Crystal record: KAgPbN2 (P-4m2)

This crystal was built from KLiPbN2 (P-4m2; itself a randomly generated crystal) by replacing Li by Ag.

Method
PBE: plane-wave DFT (Quantum ESPRESSO), gave the structure
PET-MAD-S 1.6: machine-learned potential, relaxed for itself

Computing times, on virtual CPUs of a shared server
Method | k-points | One run
PBE (Quantum ESPRESSO) | 9×9×6 | 1.9 min on 4 CPUs
r2SCAN+rVV10 (VASP) | 9×9×6 | not given
HSE06 (VASP) | 5×5×3 | not given
PET-MAD-S 1.6 | n/a | under 1 s on 1 CPU
One run is the wall time to compute the 5-atom cell from scratch, at fixed geometry with those k-points, plus any analysis of its bands, orbitals and charges, which differs between methods.

A machine-learned potential finds that this structure, once disturbed, distorts and gains at least 159 meV per atom. The density of states is a broadened average over interpolated bands, and can be 20% or more from the value at the Fermi level itself.

Structure
The crystal is tetragonal (P-4m2). Its primitive cell in POSCAR format:
KAgPbN2
1.0
4.298 0 0
0 4.298 0
0 0 6.3088
Ag N K Pb
1 2 1 1
Direct
0 0 0.5
0.5 0 0.3405
0 0.5 0.6595
0 0 0
0.5 0.5 0.5

Stability
At 0 K, local-orbital PBE in the program CP2K finds it unstable, with imaginary vibration at the zone centre (down to 49i cm⁻¹). In PBE it is unstable against its elements.

Properties
Method | Formation energy (eV/atom) | Volume per atom (Å³) | Density of states at E_F (states/eV per atom) | Highest phonon at Γ (cm⁻¹)
PBE | 0.860 | 23.31 | 1.02 | n/a
PET-MAD-S 1.6 | 0.794 | 21.75 | n/a | 323

It has no band gap in PBE, and the states at the Fermi level are mainly N p.